Relaxed structures: amorphous Zn71Si19Sn10 oxide

A learned potential made each cell by melting and quenching, and DFT then relaxed it at 0 K.

A cell of the glass, with its volume free (O54Si8Sn4Zn30), relaxed in r2SCAN+rVV10:
96
Lattice="10.6204 0 0 0 10.6204 0 0 0 10.6204" pbc="T T T"
O 5.583 0.503 0.125
O 2.268 2.155 0.631
O 9.023 5.469 0.576
Zn 9.204 1.238 0.681
O 6.635 6.705 0.721
O 7.72 9.28 0.713
Zn 0.123 6.393 0.814
Zn 1.501 0.19 0.886
O 1.846 5.334 0.968
Sn 7.2 4.864 1.412
Zn 9.474 8.93 1.619
O 10.443 0.021 1.758
O 3.26 8.041 1.838
Zn 6.254 0.644 1.922
O 10.09 2.846 1.852
Zn 1.178 3.615 1.894
Zn 6.588 8.246 1.985
O 7.951 1.496 2.136
O 5.301 4.79 2.175
O 2.822 0.012 2.446
O 10.474 7.468 2.409
Zn 3.302 1.952 2.454
Zn 2.756 6.287 2.476
O 5.314 9.576 2.46
Si 3.755 9.318 2.767
O 5.145 1.906 2.924
Si 8.837 2.653 2.899
O 7.985 4.016 3.033
O 2.345 3.316 3.398
O 7.915 8.271 3.377
Zn 0.053 0.593 3.557
O 1.174 5.692 3.641
Si 5.319 5.133 3.751
Si 0.099 6.923 3.899
O 6.564 6.154 3.961
O 3.83 5.809 4.147
O 9.439 1.984 4.259
O 3.59 9.002 4.358
Si 5.364 2.22 4.501
Si 7.813 7.11 4.482
O 9.321 6.427 4.598
O 5.483 3.844 4.709
O 0.912 8.07 4.703
Sn 2.194 4.487 5.04
O 1.043 0.423 5.166
O 6.5 1.446 5.246
O 3.902 1.744 5.183
Zn 2.922 10.589 5.199
Zn 2.789 7.506 5.276
Zn 8.26 1.109 5.633
O 8.959 9.943 5.745
O 0.595 3.731 5.901
Zn 0.095 9.351 5.875
O 7.354 7.411 6.016
Zn 0.353 1.914 6.241
O 1.731 6.06 6.338
O 3.536 4.044 6.578
Zn 7.621 9.179 6.796
O 3.918 7.477 6.94
Zn 4.496 5.63 7.102
O 3.415 10.585 7.14
O 9.262 1.772 7.221
Sn 3.596 2.074 7.161
Zn 0.286 5.006 7.316
Zn 7.761 6.335 7.57
O 0.893 8.782 7.563
Zn 4.686 9.12 7.571
O 6.277 10.176 7.718
O 1.721 1.869 7.849
Zn 2.076 7.313 7.795
O 9.278 5.391 8.164
O 6.066 5.525 8.207
Zn 1.742 10.447 8.283
Si 9.439 1.296 8.738
O 8.053 8.288 8.674
O 4.527 2.36 8.837
Zn 10.028 8.804 8.83
O 10.505 0.108 9.031
O 1.535 4.629 9.08
Zn 5.567 3.861 9.323
O 8.129 0.844 9.593
Zn 1.367 2.753 9.568
Zn 8.908 4.218 9.633
O 5.106 8.496 9.571
O 9.997 2.56 9.67
O 2.362 7.071 9.687
Sn 6.745 9.906 9.66
Zn 5.432 6.614 9.764
O 4.09 5.137 10.022
Si 2.514 5.482 10.045
O 2.617 10.254 10.059
Zn 3.895 1.152 10.244
O 7.113 3.737 10.408
Zn 8.331 7.261 10.379
O 10.172 7.986 10.527
Zn 3.388 8.551 10.52

A cell of the glass, with its volume free (O57Si8Sn5Zn31), relaxed in r2SCAN+rVV10:
101
Lattice="10.6613 0 0 0 10.6613 0 0 0 10.6613" pbc="T T T"
Zn 9.908 3.88 0.107
O 4.579 6.828 0.091
Zn 6.893 2.768 0.324
Si 4.645 5.214 0.338
Zn 7.823 7.594 0.521
O 0.772 2.46 0.596
O 6.676 9.211 0.605
O 3.48 9.702 0.559
O 0.104 5.483 0.707
O 1.013 8.014 0.708
O 8.686 2.819 1.093
Zn 2.588 3.281 1.21
Zn 4.879 8.455 1.202
Zn 10.03 1.331 1.38
O 9.406 10.134 1.406
O 3.903 1.81 1.537
O 4.511 4.869 1.923
O 6.563 1.87 2.091
O 8.804 7.051 2.069
Zn 7.334 10.223 2.057
Zn 10.35 8.478 2.348
Zn 2.901 10.373 2.279
Si 5.102 1.431 2.609
Zn 0.63 5.264 2.552
O 5.033 10.465 2.705
O 1.849 3.843 2.88
O 5.558 7.72 2.854
Zn 8.093 3.021 2.963
O 7.085 5.136 3.063
Si 8.445 6.017 3.277
O 0.806 7.034 3.271
O 2.937 8.72 3.341
O 9.818 1.562 3.377
Sn 5.214 5.878 3.484
O 9.566 4.824 3.554
O 2.14 0.674 3.75
Zn 1.007 2.249 3.69
O 7.779 10.432 3.837
Si 2.173 7.472 4.002
O 10.377 9.637 3.982
O 4.804 2.009 4.089
O 3.205 6.22 4.103
Zn 4.875 9.016 4.127
Si 9.291 0.164 4.165
O 8.31 6.952 4.593
Zn 2.709 4.363 4.667
O 7.567 2.783 4.838
O 4.758 4.504 4.979
Zn 1.333 9.932 4.969
Zn 3.528 0.845 5.144
O 1.245 3.295 5.353
Zn 10.23 4.385 5.392
O 5.758 6.884 5.356
O 1.808 8.035 5.502
O 9.312 0.679 5.733
Sn 5.696 2.875 5.707
Si 7.291 7.135 5.816
O 4.555 9.964 5.759
Si 8.332 1.937 6.092
Zn 4.453 5.869 6.493
O 7.467 8.602 6.509
O 1.815 0.336 6.564
O 3.982 2.215 6.581
O 6.919 1.292 6.689
O 9.244 3.088 6.719
Zn 6.261 10.108 6.704
O 10.526 5.682 6.759
Zn 1.9 2.32 6.891
O 2.639 5.574 6.967
O 7.829 6.197 7.057
Sn 1.263 7.057 7.215
O 10.351 8.399 7.319
O 6.087 3.627 7.572
Zn 3.51 10.113 7.639
Zn 0.644 10.015 7.738
Zn 10.148 4.243 8.038
O 5.117 6.007 8.233
Sn 8.598 7.985 8.167
O 2.343 8.599 8.199
Zn 4.87 2.254 8.419
O 1.17 3.252 8.441
O 5.285 9.541 8.446
Sn 6.908 5.15 8.65
Zn 2.437 4.761 8.748
O 8.394 9.863 8.856
O 3.271 1.146 8.964
Zn 5.16 7.727 9.028
O 1.156 6.321 9.182
O 8.703 4.479 9.291
O 7.177 7.13 9.406
Zn 1.479 1.686 9.625
Zn 6.693 10.336 9.614
O 0.706 10.543 9.583
O 5.969 1.461 9.873
O 9.623 7.605 9.975
Zn 2.07 9.071 10.08
Zn 9.723 9.823 10.243
O 3.393 4.342 10.359
O 6.071 4.532 10.463
Si 0.332 6.826 10.491
Zn 4.263 0.69 10.563

A cell of the glass, with its volume free (O57Si9Sn4Zn31), relaxed in r2SCAN+rVV10:
101
Lattice="10.658 0 0 0 10.658 0 0 0 10.658" pbc="T T T"
Zn 4.297 10.642 0.037
Zn 6.957 1.293 0.091
O 8.97 8.385 0.147
O 0.662 10.54 0.143
O 10.045 5.728 0.189
O 1.962 2.187 0.3
O 6.309 7.499 0.303
O 8.715 0.566 0.356
Zn 3.286 7.687 0.563
Zn 5.631 5.782 0.705
O 4.98 1.578 0.828
O 1.749 4.821 0.867
O 1.387 7.525 0.86
Zn 8.543 4.295 0.95
Si 0.715 6.059 1.078
O 4.688 4.151 1.194
O 3.51 9.55 1.464
O 7.055 2.864 1.627
Zn 7.746 7.63 1.623
Zn 1.775 10.204 1.746
Si 5.42 2.782 1.78
Zn 0.979 3.104 1.902
O 4.17 6.704 1.934
Zn 8.981 10.263 1.979
O 9.785 3.504 2.243
O 7.835 5.824 2.405
Zn 3.526 5.057 2.73
O 0.314 6.153 2.688
O 7.578 9.177 2.709
O 0.138 9.559 2.807
Zn 1.152 7.852 2.964
Zn 4.206 8.387 3.027
Zn 8.334 2.408 3.096
O 1.485 1.05 3.15
O 4.866 2.706 3.31
Zn 9.455 5.133 3.347
O 2.203 3.741 3.391
O 9.434 0.922 3.515
Si 0.201 0.243 3.824
O 6.641 0.698 3.763
Zn 3.016 2.026 3.942
Zn 6.822 5.514 4.072
O 2.577 8.235 4.119
Si 6.902 9.776 4.07
O 4.864 5.429 4.193
O 5.529 8.901 4.365
O 7.399 3.535 4.468
Zn 1.226 4.52 4.863
Sn 5.918 2.14 5.028
O 4.142 1.086 5.21
O 10.035 4.712 5.16
O 7.989 9.64 5.29
O 0.321 10.477 5.369
O 7.595 6.617 5.546
Zn 1.468 8.907 5.524
Si 4.354 5.153 5.699
O 2.742 5.061 5.896
Zn 9.398 6.316 6.011
Zn 8.517 3.37 6.11
Zn 4.625 8.345 6.051
Zn 9.057 0.411 6.231
O 5.093 3.765 6.228
O 0.201 7.609 6.247
O 7.271 1.61 6.419
O 1.963 1.933 6.639
O 9.962 2.179 6.576
O 4.829 6.417 6.648
Zn 7.581 8.578 6.781
O 2.939 9.341 6.788
Sn 3.375 0.61 7.003
Zn 6.664 5.936 7.142
O 5.745 9.3 7.362
Si 0.631 2.377 7.453
O 7.715 4.394 7.611
Zn 2.537 5.159 7.868
Si 0.327 7.418 7.866
Zn 6.616 0.525 7.959
O 4.833 1.36 7.966
O 0.93 3.902 7.956
O 8.499 10.216 8.036
Zn 5.029 3.216 8.215
O 9.779 6.365 8.179
O 1.759 6.844 8.331
O 7.294 7.387 8.326
O 0.321 8.889 8.607
Zn 2.416 8.808 8.667
O 0.468 1.394 8.766
O 3.879 4.466 9.012
Si 7.696 3.829 9.145
Zn 10.429 4.708 9.202
O 2.766 0.211 9.252
O 6.645 2.615 9.268
Sn 5.888 8.481 9.267
O 3.965 8.153 9.524
O 9.137 3.374 9.706
Sn 9.57 9.944 9.717
Zn 8.511 6.774 9.78
O 6.089 10.345 9.894
Si 1.497 0.995 9.959
O 7.28 5.088 10.154
Zn 3.113 3.76 10.566

A cell of the glass, with its volume free (O55Si8Sn4Zn31), relaxed in r2SCAN+rVV10:
98
Lattice="10.7149 0 0 0 10.7149 0 0 0 10.7149" pbc="T T T"
O 10.068 1.279 0.049
Zn 5.287 5.292 0.036
O 5.267 1.084 0.108
Zn 6.592 2.471 0.405
O 7.042 4.625 0.463
O 4.017 3.962 0.717
O 5.366 8.499 1.045
O 1.697 2.853 1.054
Sn 10.322 3.012 1.206
Zn 2.585 8.906 1.276
Zn 5.37 10.37 1.29
O 1.579 10.553 1.324
O 0.689 7.987 1.439
O 8.32 2.549 1.81
O 5.165 6.016 1.921
Zn 7.197 5.799 2.019
Zn 10.056 6.796 1.969
O 8.188 7.401 2.032
O 9.981 4.827 2.054
Zn 2.435 1.364 2.235
Si 4.896 7.589 2.281
Zn 0.302 9.63 2.432
O 5.914 2.725 2.522
Zn 4.501 4.212 2.591
O 3.896 0.171 2.73
O 6.842 10.58 2.668
O 3.392 7.922 2.754
Zn 8.786 0.866 2.853
O 10.686 1.904 2.934
Si 7.398 3.06 3.107
O 9.357 9.855 3.223
Sn 7.655 8.848 3.307
Zn 5.499 0.992 3.553
O 7.506 4.612 3.588
O 5.875 7.836 3.582
Zn 3.133 9.544 3.912
Zn 9.489 5.102 4.056
O 10.069 7.059 4.078
O 1.237 9.184 4.15
O 2.246 2.323 4.192
O 7.882 2.07 4.301
Si 0.612 2.316 4.416
O 4.561 4.396 4.434
O 0.087 3.833 4.81
Si 0.458 7.964 4.895
O 4.971 1.476 5.248
O 7.423 8.96 5.338
Zn 6.201 5 5.427
O 1.594 6.909 5.418
O 0.026 1.218 5.466
Zn 5.618 8.185 5.51
Sn 3.748 2.986 5.645
O 3.953 9.223 5.664
O 8.299 5.662 5.833
Zn 8.916 1.839 5.889
Zn 1.116 5.091 5.939
Zn 8.639 7.696 6.188
O 10.368 8.62 6.171
Zn 2.901 7.856 6.416
O 5.536 6.55 6.5
Zn 4.414 0.156 6.558
O 2.677 4.333 6.656
O 5.37 3.765 6.947
O 3.015 1.556 7.018
Zn 10.607 10.439 7.013
O 8.787 3.29 7.197
Si 8.848 4.919 7.193
O 10.422 5.37 7.334
Zn 4.142 5.357 7.433
O 8.855 0.632 7.482
Zn 7.34 10.102 7.661
O 5.839 0.537 7.81
Zn 6.311 2.45 7.922
O 2.933 6.933 8.027
O 7.948 8.318 8.035
O 0.605 1.843 8.214
Zn 6.594 6.92 8.154
Si 2.214 1.711 8.433
O 7.908 5.467 8.396
O 4.656 8.959 8.647
O 0.065 9.657 8.827
Sn 9.398 2.021 8.958
Zn 0.437 5.045 9.033
Zn 9.665 8.181 9.011
Si 3.887 7.656 9.164
O 2.589 0.391 9.296
O 2.808 2.999 9.267
O 5.037 6.433 9.3
Zn 4.589 0.059 9.37
O 7.486 2.331 9.415
O 9.949 3.771 9.999
O 10.063 6.595 9.988
Zn 8.583 5.233 10.222
Zn 0.835 10.666 10.243
O 1.836 5.11 10.334
O 2.914 7.849 10.431
Zn 1.205 6.952 10.65
Si 2.595 3.725 10.701

A cell of the glass, with its volume free (O57Si8Sn5Zn31), relaxed in r2SCAN+rVV10:
101
Lattice="10.7343 0 0 0 10.7343 0 0 0 10.7343" pbc="T T T"
Zn 6.36 3.256 0.094
O 3.88 7.229 0.054
O 8.615 8.361 0.081
O 2.583 1.846 0.266
O 0.1 4.176 0.444
O 2.509 9.589 0.395
O 5.691 10.181 0.352
Zn 1.915 7.649 0.568
Zn 5.286 6.016 0.741
Zn 4.363 8.963 0.885
Sn 1.326 0.468 1.006
Zn 8.998 2.396 1.442
Si 8.117 7.617 1.412
O 5.514 2.29 1.546
O 6.519 7.374 1.582
O 10.649 9.823 1.648
Zn 6.475 0.535 1.652
O 8.971 6.237 1.664
O 8.406 0.579 1.787
O 0.196 2.066 1.845
Si 0.741 3.642 1.842
Zn 3.546 2.414 1.922
O 2.323 3.907 1.986
O 1.657 6.924 2.256
O 4.871 5.166 2.475
Si 9.282 10.131 2.465
O 8.389 8.757 2.595
O 2.451 0.764 2.658
O 7.996 3.683 2.664
Zn 6.079 3.638 2.817
Zn 2.888 5.558 2.793
O 4.146 8.674 2.909
O 0.123 4.395 3.139
Zn 6.176 8.54 3.231
Zn 4.115 0.027 3.268
O 6.024 10.525 3.441
Sn 9.082 5.126 3.458
Zn 0.322 7.386 3.455
O 9.639 10.47 4.011
O 3.679 2.558 4.115
Zn 5.267 5.819 4.263
O 9.482 6.85 4.341
Zn 1.957 1.361 4.536
Sn 3.143 8.431 4.632
O 3.369 6.348 4.677
O 6.336 7.298 4.728
O 5.892 3.853 4.826
O 1.189 8.45 4.778
O 3.103 10.47 4.93
O 0.073 1.891 5.022
Si 9.561 0.89 5.123
Zn 6.552 0.367 5.182
O 8.111 1.602 5.164
Si 4.679 2.823 5.346
O 9.03 4.506 5.473
Zn 7.53 3.33 5.861
O 5.254 1.482 6.027
Zn 10.52 3.497 6.218
Zn 9.215 6.408 6.241
O 4.22 8.621 6.345
O 7.241 9.608 6.344
O 1.503 4.366 6.416
O 3.968 3.718 6.54
Zn 3.004 5.813 6.491
Zn 0.519 8.951 6.478
O 9.648 0.045 6.582
O 2.187 1.738 6.649
Sn 6.053 7.858 6.641
Zn 3.571 0.017 6.769
Si 2.481 3.259 7.08
O 10.701 7.251 7.139
O 7.574 6.603 7.25
O 4.98 6.135 7.436
O 1.638 10.038 7.518
Si 8.323 10.19 7.452
O 7.192 3.48 7.735
Zn 0.598 0.929 7.928
O 10.308 2.59 8.044
O 2.334 6.615 8.12
O 9.009 9.046 8.328
O 7.577 0.562 8.379
Sn 6.488 5.164 8.426
Si 0.731 6.761 8.5
O 4.074 0.223 8.627
O 5.902 8.413 8.627
Zn 8.476 2.319 8.741
O 2.49 3.356 8.699
Zn 4.086 7.176 8.903
O 10.635 5.454 8.965
Zn 7.754 7.758 9.162
Zn 5.858 10.339 9.198
Zn 2.268 9.805 9.262
Zn 3.46 1.817 9.391
Zn 0.69 3.705 9.372
O 0.762 7.894 9.704
O 0.414 0.244 9.883
O 7.641 5.931 9.868
O 5.306 4.593 10.006
Zn 10.104 9.336 10.045
O 8.221 3.063 10.527
Zn 9.255 5.155 10.558

A cell of the glass, with its volume free (O57Si9Sn4Zn31), relaxed in r2SCAN+rVV10:
101
Lattice="10.71 0 0 0 10.71 0 0 0 10.71" pbc="T T T"
Zn 7.986 3.875 0.23
O 9.454 1.789 0.265
Sn 0.163 3.102 0.845
O 10.669 7.622 0.765
O 1.404 4.681 0.949
Zn 1.426 0.297 1.037
Zn 10.437 5.746 1.004
Zn 4.268 9.105 1.244
O 3.403 0.114 1.319
Zn 5.379 3.763 1.298
O 6.211 9.736 1.309
O 3.844 2.729 1.634
O 4.367 5.44 1.557
O 7.04 2.976 1.754
O 9.717 4.256 2.166
Zn 2.816 4.362 2.18
Si 10.583 8.374 2.252
O 1.032 9.496 2.294
O 0.469 1.733 2.425
O 9.08 8.965 2.538
Sn 6.99 8.641 2.745
Zn 4.227 1.213 2.804
O 7.155 6.654 2.752
Zn 5.214 6.303 3.005
O 4.831 8.302 3.13
O 8.57 1.372 3.186
Si 7.252 2.354 3.225
O 0.315 7.192 3.266
Si 10.12 1.496 3.646
O 6 1.42 3.752
Zn 0.067 4.235 3.789
Zn 1.731 10.387 3.842
O 1.986 4.242 3.963
Zn 7.999 5.469 4.04
O 2.958 1.173 4.264
O 7.47 3.564 4.323
O 10.561 0.128 4.432
O 4.653 5.505 4.607
O 7.099 9.298 4.643
O 9.798 5.549 4.781
Si 10.666 6.891 4.846
Zn 9.003 9.713 4.779
O 10.237 2.601 4.858
Zn 3.996 8.367 4.863
Zn 2.278 2.815 5.217
Zn 2.834 5.625 5.162
O 2.44 9.362 5.346
O 9.965 8.177 5.514
Zn 6.323 0.807 5.666
O 1.353 6.699 5.678
Zn 5.371 4.244 5.818
O 7.449 6.297 5.819
Zn 8.264 2.732 6.019
Zn 3.09 0.369 6.072
O 8.318 0.69 6.142
Zn 6.563 8.007 6.059
Zn 10.576 1.091 6.41
O 3.331 4.225 6.537
O 6.162 2.598 6.63
O 4.69 7.869 6.581
Zn 1.101 8.534 6.572
O 1.735 1.648 6.69
O 4.833 0.238 6.881
O 8.827 4.282 7.045
Si 7.725 5.468 7.182
O 10.694 10.034 7.368
Zn 8.746 10.026 7.515
O 6.231 4.924 7.569
O 7.399 8.685 7.717
Si 2.992 4.463 8.128
O 10.157 1.987 8.338
O 2.137 8.38 8.325
O 1.412 4.176 8.362
Zn 10.174 4.203 8.419
O 8.284 6.361 8.442
Si 4.616 0.272 8.495
Sn 4.087 7.851 8.509
Zn 1.535 2.177 8.581
Sn 5.93 3.18 8.62
Zn 1.437 10.243 8.614
O 3.537 5.871 8.732
O 3.059 0.56 8.875
O 3.86 3.298 8.925
Si 7.378 7.616 8.966
O 5.079 9.573 9.137
O 7.812 2.697 9.174
O 5.87 7.118 9.292
O 8.422 0.088 9.351
O 5.512 1.295 9.413
Si 8.992 1.63 9.44
Zn 6.74 10.141 10.237
O 6.115 4.354 10.291
O 9.738 4.471 10.285
O 7.998 8.331 10.276
Zn 9.601 9.279 10.327
O 0.654 9.849 10.32
Zn 4.731 5.899 10.442
O 1.504 1.949 10.542
Zn 1.693 8.137 10.458
O 3.557 7.824 10.638
Zn 3.503 1.771 10.685
